Relaxed structures from a DFT study of the asymmetric 70.5° tilt grain boundary about [110], (0 0 1)/(-2 2 1) in CsCl-type NiAl

They can include metastable forms and reference structures, such as a clean host or a free molecule. Learned potentials proposed many of the starting structures, and made any amorphous part.

A form of the boundary (99 Al and 99 Ni atoms), relaxed in r2SCAN:
198
Lattice="8.5913 0 -0.0044 0 8.5913 0.0049 3.3781 -0.5193 31.9596" pbc="T T T"
Ni 1.437 1.429 0.001
Ni 7.151 1.427 0.016
Ni 1.45 4.292 0.02
Ni 4.296 4.296 0
Ni 4.295 7.159 0.014
Ni 7.138 7.18 0.001
Al 2.873 -0.001 1.439
Al 5.718 0.004 1.43
Al 8.588 -0.003 1.428
Al 2.881 2.85 1.446
Al 5.726 2.858 1.437
Al 8.577 2.866 1.432
Al 2.868 5.741 1.435
Al 5.726 5.732 1.427
Al 8.592 5.725 1.405
Ni 1.445 4.285 2.842
Ni 7.156 7.162 2.832
Ni 1.394 1.404 2.866
Ni 4.314 1.414 2.89
Ni 7.169 1.4 2.885
Ni 4.324 4.333 2.876
Ni 7.132 4.325 2.85
Ni 4.329 7.149 2.894
Ni 1.403 7.184 2.852
Al 8.612 5.706 4.201
Al 2.816 0.002 4.269
Al 5.766 -0.037 4.332
Al 2.863 2.862 4.269
Al 5.726 2.91 4.269
Al 8.587 2.872 4.276
Al 2.853 5.733 4.279
Al 8.541 8.503 4.448
Al 5.817 5.779 4.452
Ni 7.087 1.537 5.631
Ni 1.402 4.324 5.649
Ni 4.192 7.232 5.631
Ni 4.338 1.391 5.695
Ni 1.416 1.455 5.659
Ni 4.272 4.312 5.656
Ni 7.264 4.229 5.832
Ni 1.497 7.055 5.834
Al 7.872 6.445 6.585
Ni 8.45 0.114 7.04
Al 2.827 2.9 7.01
Ni 5.613 5.865 7.043
Al 2.902 0.064 7.075
Al 5.662 2.827 7.074
Al 5.839 -0.112 7.27
Al 8.599 2.647 7.267
Al 3.081 5.72 7.267
Ni 9.431 4.888 7.974
Ni 4.166 1.562 8.443
Al 7.024 4.605 8.431
Al 1.122 7.296 8.431
Ni 1.572 1.264 8.722
Ni 4.462 4.155 8.724
Ni 7.302 7.016 8.843
Al 7.843 0.753 9.273
Al 4.974 6.475 9.274
Al 2.192 3.534 9.443
Ni 8.385 3.096 9.781
Ni 2.63 5.932 9.781
Ni 5.559 0.167 9.897
Al 5.921 2.606 10.084
Al 3.119 8.398 10.085
Al 8.831 5.487 10.289
Ni 6.453 4.988 10.748
Ni 9.328 7.865 10.747
Ni 3.619 2.108 10.778
Al 1.213 1.646 11.197
Al 4.08 4.514 11.197
Al 6.943 7.374 11.252
Ni 7.394 1.218 11.645
Ni 4.507 6.924 11.644
Ni 1.672 4.054 11.728
Al 5.025 0.701 12.184
Al 7.875 3.571 12.159
Al 2.154 6.442 12.16
Ni 2.638 0.22 12.609
Ni 5.506 3.087 12.608
Ni 8.361 5.956 12.67
Al 3.116 2.609 13.117
Al 5.962 5.484 13.114
Al 8.834 8.356 13.115
Ni 9.307 2.141 13.582
Ni 3.585 5.01 13.582
Ni 6.452 7.865 13.614
Al 6.933 1.662 14.063
Al 9.794 4.523 14.091
Al 4.063 7.385 14.063
Ni 4.548 1.178 14.558
Ni 7.398 4.049 14.551
Ni 1.676 6.918 14.552
Al 2.156 0.706 15.01
Al 5.019 3.569 15.01
Al 7.883 6.435 15.033
Ni 8.369 0.23 15.513
Ni 2.641 3.084 15.503
Ni 5.496 5.948 15.512
Al 5.976 -0.251 15.981
Al 8.842 2.615 15.981
Al 3.111 5.475 15.981
Ni 6.457 2.142 16.45
Ni 3.584 7.86 16.449
Ni 9.312 5.006 16.458
Al 4.07 1.656 16.929
Al 6.934 4.521 16.952
Al 9.797 7.384 16.952
Ni 10.277 1.172 17.41
Ni 4.555 4.041 17.411
Ni 7.404 6.912 17.404
Al 7.889 0.706 17.898
Al 2.158 3.567 17.871
Al 5.02 6.428 17.898
Ni 5.501 0.225 18.348
Ni 8.368 3.08 18.379
Ni 2.646 5.949 18.38
Al 3.119 -0.265 18.847
Al 5.991 2.607 18.847
Al 8.837 5.481 18.844
Ni 3.592 2.134 19.292
Ni 6.447 5.003 19.353
Ni 9.315 7.87 19.353
Al 9.799 1.648 19.802
Al 4.078 4.519 19.803
Al 6.928 7.389 19.777
Ni 10.281 4.036 20.234
Ni 7.446 1.166 20.318
Ni 4.559 6.872 20.317
Al 5.01 0.716 20.71
Al 7.873 3.576 20.764
Al 10.74 6.444 20.765
Ni 2.625 0.225 21.215
Ni 5.5 3.102 21.214
Ni 8.334 5.983 21.184
Al 3.122 2.603 21.673
Al 8.833 -0.308 21.876
Al 6.032 5.484 21.878
Ni 6.394 7.923 22.065
Ni 9.323 2.158 22.181
Ni 3.568 4.994 22.181
Al 9.761 4.556 22.518
Al 6.979 1.615 22.688
Al 4.11 7.337 22.689
Ni 4.651 1.074 23.119
Ni 7.491 3.935 23.238
Ni 10.381 6.826 23.24
Al 10.831 0.794 23.531
Al 4.929 3.486 23.53
Ni 7.787 6.528 23.519
Ni 11.113 3.202 23.984
Al 6.114 -0.389 24.687
Al 8.872 2.37 24.695
Al 3.354 5.444 24.694
Ni 6.34 2.225 24.919
Al 6.291 5.263 24.887
Ni 3.503 7.976 24.921
Al 9.051 8.026 24.887
Al 9.126 5.19 24.951
Al 4.081 1.645 25.377
Ni 10.456 1.035 26.128
Ni 4.689 3.861 26.13
Ni 7.761 0.858 26.331
Ni 7.681 3.778 26.306
Ni 10.551 3.766 26.312
Ni 4.866 6.553 26.331
Ni 10.537 6.635 26.303
Ni 7.615 6.7 26.266
Al 3.412 -0.413 27.513
Al 6.136 2.311 27.51
Al 6.187 8.127 27.63
Al 9.1 2.357 27.682
Al 3.366 5.218 27.686
Al 6.227 5.18 27.693
Al 9.09 5.228 27.693
Al 9.137 8.088 27.693
Al 3.341 2.384 27.761
Ni 4.796 0.928 29.129
Ni 7.624 0.941 29.068
Ni 10.55 0.906 29.109
Ni 4.821 3.765 29.111
Ni 7.629 3.757 29.085
Ni 10.508 3.806 29.12
Ni 4.784 6.69 29.076
Ni 7.639 6.676 29.071
Ni 10.559 6.686 29.096
Al 9.085 2.349 30.526
Al 6.226 2.358 30.535
Al 3.376 5.224 30.53
Al 6.227 5.232 30.525
Al 9.072 5.241 30.516
Al 3.365 8.093 30.533
Al 6.235 8.086 30.532
Al 9.08 8.091 30.522
Al 3.361 2.365 30.557
Ni 7.658 0.931 31.948
Ni 10.503 3.798 31.941
Ni 4.802 6.663 31.945

A form of the boundary (96 Al and 96 Ni atoms), relaxed in r2SCAN:
192
Lattice="8.5913 0 -0.0047 0 8.5913 0.0007 -0.1546 0.1044 31.1962" pbc="T T T"
Al 2.856 1.432 -0.001
Al 0 4.296 0
Al 2.869 4.296 0.003
Al 5.705 4.298 -0.003
Al 0.009 7.148 0.009
Al 2.864 7.161 0.012
Al 5.718 7.162 0.001
Ni 1.422 0.015 1.42
Ni 1.437 2.866 1.435
Ni 4.303 2.862 1.425
Ni 7.148 2.872 1.428
Ni 7.154 5.721 1.427
Ni 7.155 8.589 1.431
Ni 1.439 5.707 1.463
Ni 4.296 5.728 1.459
Ni 4.311 8.59 1.457
Al 8.567 1.458 2.836
Al 0.012 7.148 2.848
Al 2.875 1.42 2.85
Al 5.735 1.451 2.867
Al 2.877 4.277 2.871
Al 5.736 4.282 2.873
Al 8.571 4.287 2.866
Al 2.842 7.182 2.858
Al 5.744 7.15 2.869
Ni 7.179 0.015 4.267
Ni 1.324 0.111 4.27
Ni 1.419 2.85 4.276
Ni 4.28 2.87 4.296
Ni 1.454 5.638 4.293
Ni 4.28 5.745 4.269
Ni 7.15 5.735 4.292
Ni 4.377 8.566 4.295
Ni 7.201 2.825 4.37
Al 2.871 1.41 5.618
Al 0.024 7.148 5.612
Al 2.77 7.241 5.582
Al 5.766 1.396 5.741
Al 0.036 4.259 5.746
Al 5.69 4.322 5.664
Al 2.815 4.182 5.902
Al 5.861 7.224 5.887
Al 0.005 1.42 5.987
Ni 4.143 5.921 6.829
Ni 4.181 8.611 7.047
Ni 7.04 2.984 7.107
Ni 1.393 5.845 7.067
Ni 4.384 2.663 7.221
Ni 7.306 5.62 7.205
Ni 1.535 8.507 7.224
Al 2.263 2.018 8.094
Al 8.033 7.721 8.089
Al 5.341 4.641 8.245
Ni 2.845 4.365 8.525
Ni 5.655 7.195 8.538
Al 6.031 1.092 8.607
Ni 8.481 1.517 8.575
Al 0.354 3.996 8.607
Al 3.16 6.842 8.752
Ni 3.746 0.515 9.405
Ni 6.76 3.311 9.513
Ni 0.908 6.243 9.472
Al 1.358 0.067 9.847
Al 4.278 2.852 9.917
Al 7.12 5.77 9.871
Ni 1.81 2.489 10.369
Ni 4.691 5.333 10.418
Ni 7.567 8.146 10.365
Al 2.313 4.849 10.827
Al 5.179 7.781 10.833
Al 7.994 1.914 10.905
Ni 8.525 4.322 11.265
Ni 2.8 7.249 11.267
Al 3.284 1.034 11.761
Al 6.123 3.845 11.789
Al 0.398 6.733 11.785
Ni 6.57 6.3 12.236
Ni 0.857 0.536 12.266
Ni 3.698 3.438 12.269
Al 7.047 0.077 12.733
Al 1.346 2.917 12.749
Al 4.206 5.797 12.758
Ni 1.819 5.295 13.2
Ni 4.661 8.164 13.236
Ni 7.574 2.458 13.272
Al 5.169 1.964 13.635
Al 8.021 4.841 13.668
Al 2.29 7.691 13.681
Ni 2.799 1.478 14.149
Ni 5.653 4.329 14.166
Ni 8.508 7.205 14.162
Al 6.121 6.734 14.648
Al 0.405 0.994 14.658
Al 3.256 3.874 14.656
Ni 6.584 0.544 15.098
Ni 0.858 3.382 15.117
Ni 3.738 6.275 15.123
Al 4.21 0.054 15.598
Al 7.07 2.923 15.619
Al 1.35 5.775 15.578
Ni 4.682 2.423 16.073
Ni 7.562 5.317 16.079
Ni 1.836 8.154 16.099
Al 2.298 1.965 16.548
Al 5.163 4.825 16.54
Al 8.015 7.705 16.538
Ni 8.503 1.493 17.03
Ni 2.767 4.369 17.03
Ni 5.62 7.221 17.047
Al 6.129 1.007 17.515
Al 0.398 3.858 17.528
Al 3.25 6.734 17.561
Ni 0.845 6.24 17.924
Ni 3.759 0.534 17.96
Ni 6.6 3.404 17.996
Al 4.213 2.901 18.438
Al 7.073 5.781 18.447
Al 1.373 8.621 18.463
Ni 4.722 5.26 18.928
Ni 7.563 8.163 18.93
Ni 1.85 2.398 18.96
Al 8.022 1.965 19.411
Al 2.297 4.853 19.407
Al 5.136 7.665 19.435
Ni 5.62 1.449 19.929
Ni 8.486 4.377 19.927
Al 0.426 6.784 20.291
Al 3.24 0.917 20.363
Al 6.106 3.849 20.369
Ni 0.853 0.552 20.831
Ni 3.729 3.365 20.778
Ni 6.61 6.209 20.827
Al 1.3 2.929 21.325
Al 4.142 5.847 21.28
Al 7.062 8.631 21.349
Ni 7.511 2.455 21.724
Ni 1.66 5.388 21.683
Ni 4.674 8.184 21.791
Al 5.26 1.857 22.444
Al 8.066 4.702 22.589
Ni -0.061 7.182 22.622
Al 2.389 7.606 22.589
Ni 2.765 1.503 22.658
Ni 5.575 4.333 22.671
Al 3.079 4.057 22.951
Al 0.387 0.977 23.107
Al 6.157 6.681 23.102
Ni 6.885 0.191 23.972
Ni 1.114 3.078 23.991
Ni 4.036 6.036 23.975
Ni 4.238 0.087 24.149
Ni 7.027 2.853 24.129
Ni 1.38 5.714 24.089
Ni 4.277 2.777 24.367
Al 8.415 7.279 25.209
Al 2.559 1.474 25.31
Al 5.605 4.516 25.294
Al 2.729 4.376 25.532
Al 8.384 4.439 25.45
Al 2.653 7.302 25.455
Al 5.649 1.457 25.614
Al 8.396 1.551 25.584
Al 5.549 7.289 25.578
Ni 1.219 5.873 26.826
Ni 1.241 0.092 26.928
Ni 4.042 0.132 26.901
Ni 1.27 2.963 26.904
Ni 4.14 2.954 26.927
Ni 6.966 3.06 26.903
Ni 4.14 5.829 26.9
Ni 7.001 5.849 26.92
Ni 7.096 8.587 26.926
Al 2.676 1.548 28.327
Al 5.578 1.516 28.338
Al 8.407 1.55 28.348
Al 2.683 4.417 28.323
Al 5.543 4.421 28.325
Al 8.44 4.412 28.326
Al 2.685 7.247 28.329
Al 5.545 7.278 28.346
Al 8.444 7.24 28.355
Ni 4.109 0.109 29.739
Ni 4.124 2.97 29.737
Ni 6.981 2.991 29.733
Ni 1.265 0.11 29.765
Ni 1.266 2.977 29.769
Ni 1.272 5.826 29.768
Ni 4.117 5.837 29.771
Ni 6.983 5.832 29.761
Ni 6.997 8.683 29.776
Al 5.555 1.537 31.184
Al 8.411 1.55 31.187

A form of the boundary (96 Al and 96 Ni atoms), relaxed in r2SCAN:
192
Lattice="8.5913 0 0.0006 0 8.5913 -0.0017 -0.0066 0.0708 31.2198" pbc="T T T"
Al 1.427 4.294 0
Al 4.296 4.296 0
Al 7.166 4.291 0
Al 4.305 7.149 0.01
Al 1.421 7.161 0.004
Al 7.16 7.159 0.012
Ni 2.86 0.005 1.425
Ni 5.725 0.016 1.422
Ni 0.004 2.859 1.428
Ni 2.857 2.866 1.432
Ni 5.731 2.866 1.421
Ni 2.862 5.721 1.432
Ni 0.01 0.004 1.453
Ni 5.739 5.707 1.464
Ni 8.583 5.725 1.457
Al 4.275 1.455 2.843
Al 4.316 7.154 2.838
Al 7.169 1.423 2.851
Al 1.443 1.451 2.871
Al 1.44 4.276 2.862
Al 4.28 4.285 2.871
Al 7.165 4.279 2.875
Al 1.438 7.158 2.852
Al 7.14 7.178 2.866
Ni 2.845 5.754 4.235
Ni 5.638 0.102 4.264
Ni 5.704 2.856 4.282
Ni 8.572 2.868 4.283
Ni 5.743 5.63 4.319
Ni 8.586 5.743 4.268
Ni 0.093 8.557 4.305
Ni 2.875 8.595 4.264
Ni 2.929 2.827 4.387
Al 7.178 1.403 5.613
Al 1.408 4.306 5.625
Al 4.327 7.154 5.584
Al 7.103 7.227 5.6
Al 1.471 1.386 5.735
Al 4.254 4.342 5.813
Al 7.077 4.164 5.894
Al 1.584 7.18 5.928
Al 4.331 1.434 5.973
Ni 8.456 5.837 6.845
Ni 8.494 0.03 7.08
Ni 2.756 2.943 7.11
Ni 5.705 5.856 7.078
Ni 0.12 2.727 7.181
Ni 5.816 8.481 7.189
Al 6.643 1.947 8.099
Al 3.768 7.551 8.071
Al 1.269 4.679 8.184
Ni 4.24 1.487 8.539
Ni 7.164 4.349 8.511
Ni 1.411 7.143 8.528
Al 1.79 1.045 8.606
Al 4.677 3.966 8.606
Al 7.501 6.845 8.745
Ni 8.127 0.496 9.487
Ni 2.506 3.264 9.548
Ni 5.273 6.194 9.5
Al 5.692 0.035 9.832
Al 0.013 2.89 9.836
Al 2.889 5.754 9.955
Ni 3.265 8.172 10.327
Ni 6.175 2.469 10.354
Ni 0.46 5.305 10.374
Al 6.69 4.813 10.842
Al 0.928 7.67 10.848
Al 3.848 1.901 10.894
Ni 1.434 1.463 11.248
Ni 4.321 4.303 11.285
Ni 7.127 7.205 11.263
Al 7.621 1.006 11.782
Al 1.907 3.856 11.806
Al 4.748 6.727 11.796
Ni 8.111 3.392 12.247
Ni 5.252 0.503 12.282
Ni 2.356 6.259 12.298
Al 2.85 0.039 12.746
Al 5.732 2.897 12.756
Al 8.572 5.774 12.753
Ni 3.34 2.421 13.245
Ni 6.188 5.288 13.219
Ni 0.458 8.165 13.221
Al 0.952 1.948 13.675
Al 3.813 4.807 13.689
Al 6.677 7.666 13.691
Ni 7.17 1.457 14.177
Ni 1.431 4.331 14.183
Ni 4.287 7.189 14.181
Al 7.636 3.851 14.648
Al 4.776 0.982 14.658
Al 1.896 6.724 14.665
Ni 2.387 0.524 15.132
Ni 5.252 3.367 15.133
Ni 8.105 6.236 15.147
Al 2.865 2.902 15.616
Al 5.722 5.753 15.604
Al -0.002 8.624 15.608
Ni 0.482 2.42 16.073
Ni 3.335 5.289 16.087
Ni 6.2 8.132 16.088
Al 6.691 1.932 16.555
Al 0.951 4.805 16.571
Al 3.81 7.674 16.562
Ni 4.299 1.467 17.038
Ni 7.156 4.325 17.037
Ni 1.417 7.199 17.043
Al 1.909 0.99 17.529
Al 4.774 3.849 17.531
Al 7.635 6.707 17.545
Ni 8.129 0.49 17.999
Ni 2.399 3.367 18.001
Ni 5.247 6.234 17.975
Al 0.015 2.882 18.467
Al 2.855 5.759 18.464
Al 5.737 8.617 18.474
Ni 6.231 2.397 18.922
Ni 3.335 8.152 18.938
Ni 0.476 5.264 18.973
Al 3.839 1.929 19.424
Al 6.68 4.799 19.414
Al 0.966 7.65 19.438
Ni 4.266 4.353 19.935
Ni 1.46 1.45 19.956
Ni 7.153 7.193 19.972
Al 4.739 6.755 20.326
Al 7.658 0.985 20.371
Al 1.897 3.843 20.378
Ni 8.127 3.351 20.846
Ni 5.321 0.484 20.893
Ni 2.412 6.187 20.866
Al 5.698 2.902 21.265
Al 8.574 5.766 21.384
Al 2.895 8.621 21.388
Ni 3.314 2.461 21.72
Ni 6.081 5.392 21.671
Ni 0.46 8.16 21.733
Al 1.086 1.811 22.475
Al 3.91 4.69 22.614
Al 6.797 7.611 22.614
Ni 7.176 1.513 22.692
Ni 1.423 4.307 22.709
Ni 4.347 7.168 22.681
Al 7.318 3.977 23.036
Al 4.819 1.105 23.148
Al 1.944 6.709 23.12
Ni 2.771 0.175 24.031
Ni 8.466 5.929 24.039
Ni 2.882 2.8 24.142
Ni 5.831 5.713 24.11
Ni 0.093 8.625 24.14
Ni 0.13 2.819 24.375
Al 4.256 7.222 25.247
Al 7.003 1.476 25.292
Al 1.51 4.491 25.326
Al 4.333 4.314 25.406
Al 7.116 7.269 25.485
Al 1.483 1.429 25.619
Al 4.26 1.502 25.636
Al 7.179 4.35 25.595
Al 1.408 7.253 25.607
Ni 5.658 5.828 26.832
Ni 8.494 0.099 26.915
Ni 2.844 3.026 26.901
Ni 0.015 5.788 26.937
Ni 2.882 5.799 26.938
Ni 5.712 0.061 26.956
Ni 0.001 2.913 26.952
Ni 5.742 2.902 26.985
Ni 2.949 8.553 26.956
Al 1.421 4.377 28.345
Al 4.307 4.371 28.349
Al 7.144 7.205 28.348
Al 1.447 1.478 28.354
Al 4.271 1.501 28.382
Al 7.149 1.497 28.368
Al 7.147 4.38 28.358
Al 1.418 7.233 28.369
Al 4.312 7.201 28.376
Ni 0.004 2.931 29.763
Ni 2.848 2.948 29.756
Ni 5.725 2.935 29.788
Ni 2.856 5.79 29.799
Ni 5.73 5.79 29.788
Ni 8.583 5.797 29.792
Ni 2.862 8.64 29.798
Ni 5.727 8.651 29.795
Ni 8.577 8.651 29.767
Al 1.427 1.497 31.208
Al 4.282 1.507 31.21
Al 7.166 1.495 31.216

A form of the boundary (96 Al and 96 Ni atoms), relaxed in r2SCAN:
192
Lattice="8.5913 0 -0.0077 0 8.5913 0.0035 -0.3739 0.3145 31.0622" pbc="T T T"
Al 7.14 1.447 0
Al 1.428 4.298 0.001
Al 4.296 4.296 0
Al 7.135 4.306 -0.001
Al 4.306 7.144 0.013
Al 1.424 7.157 -0.001
Al 7.16 7.159 0.008
Ni 0.002 2.876 1.428
Ni 2.849 2.883 1.423
Ni 5.738 2.877 1.428
Ni 2.878 5.73 1.431
Ni 5.724 5.714 1.446
Ni 0.012 8.578 1.444
Ni 2.873 8.57 1.416
Ni 5.707 8.592 1.419
Ni -0.007 5.724 1.461
Al 1.431 1.441 2.827
Al 7.171 1.423 2.838
Al 4.268 1.468 2.808
Al 7.128 7.166 2.847
Al 1.445 4.302 2.876
Al 4.285 4.29 2.866
Al 7.162 4.288 2.889
Al 1.458 7.139 2.868
Al 4.323 7.132 2.948
Ni 2.849 0.067 4.215
Ni 5.626 0.151 4.209
Ni 0.017 2.849 4.276
Ni 2.858 2.802 4.319
Ni 5.705 2.836 4.278
Ni 2.867 5.714 4.299
Ni -0.013 5.759 4.287
Ni 0.098 8.569 4.276
Ni 5.755 5.568 4.397
Al 7.045 7.311 5.501
Al 7.173 1.401 5.612
Al 4.24 4.169 5.701
Al 1.396 4.325 5.681
Ni 4.293 7.249 5.655
Al 1.46 1.401 5.751
Al 7.181 4.134 5.852
Al 1.681 7.2 5.881
Al 4.284 1.296 5.954
Ni 8.415 5.959 6.831
Ni -0.075 8.576 6.995
Ni 2.701 2.959 7.135
Al 5.599 5.93 7.123
Ni 0.059 2.636 7.289
Ni 3.11 5.554 7.312
Ni 5.934 8.473 7.341
Al 3.643 7.822 7.906
Al 6.422 2.145 8.007
Al 1.125 4.568 8.266
Ni 7.044 4.464 8.436
Ni 4.16 1.504 8.471
Ni 1.341 7.174 8.46
Al 1.685 1.175 8.631
Al 4.41 3.945 8.736
Al 7.476 6.931 8.802
Ni 7.952 0.654 9.312
Ni 5.102 6.288 9.406
Al 5.559 0.133 9.812
Al 8.371 2.969 9.853
Al 2.749 5.902 9.867
Ni 3.107 8.333 10.247
Ni 5.921 2.603 10.295
Ni 0.27 5.425 10.321
Al 3.542 2.113 10.715
Al 0.757 7.812 10.748
Al 6.501 4.928 10.784
Ni 6.975 7.304 11.218
Ni 1.202 1.562 11.254
Ni 4.131 4.469 11.265
Al 7.409 1.114 11.696
Al 1.718 3.971 11.651
Al 4.572 6.875 11.734
Ni 5.023 0.665 12.17
Ni 7.927 3.501 12.198
Ni 2.179 6.363 12.188
Al 2.661 0.16 12.665
Al 5.532 3.026 12.684
Al 8.391 5.892 12.685
Ni 3.129 2.567 13.116
Ni 0.27 8.289 13.138
Ni 5.994 5.415 13.16
Al 0.755 2.071 13.624
Al 3.612 4.944 13.626
Al 6.469 7.814 13.61
Ni 6.967 1.601 14.099
Ni 1.237 4.451 14.086
Ni 4.086 7.326 14.121
Al 4.572 1.122 14.563
Al 7.441 3.983 14.59
Al 1.703 6.845 14.578
Ni 7.902 6.382 15.04
Ni 2.192 0.638 15.055
Ni 5.049 3.505 15.053
Al 8.39 0.164 15.523
Al 2.663 3.024 15.52
Al 5.526 5.894 15.542
Ni 0.287 2.536 16.022
Ni 3.141 5.413 16.009
Ni 5.997 8.281 16.007
Al 6.486 2.073 16.484
Al 0.748 4.936 16.472
Al 3.618 7.797 16.499
Ni 4.103 1.593 16.941
Ni 6.952 4.468 16.976
Ni 1.223 7.317 16.963
Al 4.577 3.974 17.436
Al 7.435 6.847 17.438
Al 1.721 1.104 17.452
Ni 7.919 0.629 17.923
Ni 2.196 3.504 17.902
Ni 5.06 6.351 17.945
Al -0.201 3.026 18.377
Al 2.657 5.892 18.378
Al 5.529 8.758 18.396
Ni 6.01 2.555 18.873
Ni 0.262 5.418 18.864
Ni 3.166 8.253 18.891
Al 3.617 2.044 19.328
Al 6.472 4.947 19.411
Al 0.78 7.804 19.365
Ni 1.214 1.614 19.844
Ni 4.058 4.449 19.797
Ni 6.987 7.357 19.808
Al 7.432 1.106 20.314
Al 1.688 3.991 20.278
Al 4.648 6.805 20.347
Ni 7.919 3.493 20.741
Ni 5.082 0.585 20.815
Ni 2.268 6.315 20.767
Al 5.441 3.016 21.194
Al -0.182 5.949 21.208
Al 2.631 8.785 21.249
Ni 3.087 2.63 21.656
Ni 0.238 8.264 21.75
Al 0.714 1.988 22.26
Al 3.779 4.973 22.326
Al 6.504 7.743 22.431
Ni 6.848 1.744 22.602
Ni 1.145 4.454 22.626
Ni 4.03 7.415 22.591
Al 7.064 4.35 22.796
Al 1.768 6.774 23.055
Al 4.546 1.097 23.156
Ni 2.255 0.446 23.721
Ni 5.079 3.364 23.75
Ni 8.13 6.282 23.773
Al 2.59 2.988 23.938
Ni 5.489 5.96 23.927
Ni 8.265 0.342 24.067
Ni -0.226 2.959 24.23
Al 3.906 7.623 25.108
Al 6.508 1.718 25.18
Al 1.008 4.785 25.21
Al 6.73 7.518 25.311
Ni 3.896 1.67 25.406
Al 6.794 4.593 25.381
Al 3.949 4.75 25.36
Al 1.017 7.517 25.45
Al 1.144 1.607 25.561
Ni 2.435 3.351 26.665
Ni 5.331 6.116 26.743
Ni 8.091 0.349 26.786
Ni 5.322 3.204 26.762
Ni 8.202 3.159 26.775
Ni 2.484 6.082 26.784
Ni 8.172 6.069 26.786
Ni 5.34 8.852 26.846
Ni 2.564 8.768 26.853
Al 3.866 1.787 28.113
Al 1.062 1.752 28.214
Al 6.731 1.779 28.194
Al 1.027 4.631 28.173
Al 3.905 4.628 28.195
Al 6.745 4.617 28.185
Al 1.018 7.496 28.224
Al 6.758 7.477 28.234
Al 3.921 7.45 28.253
Ni 2.482 0.327 29.643
Ni 5.316 0.348 29.645
Ni 8.177 0.34 29.618
Ni 2.465 3.204 29.616
Ni 5.311 3.188 29.63
Ni 8.197 3.194 29.601
Ni 2.452 6.041 29.634
Ni 5.341 6.035 29.638
Ni 8.188 6.042 29.633
Al 3.884 1.774 31.048
Al 1.029 1.759 31.053
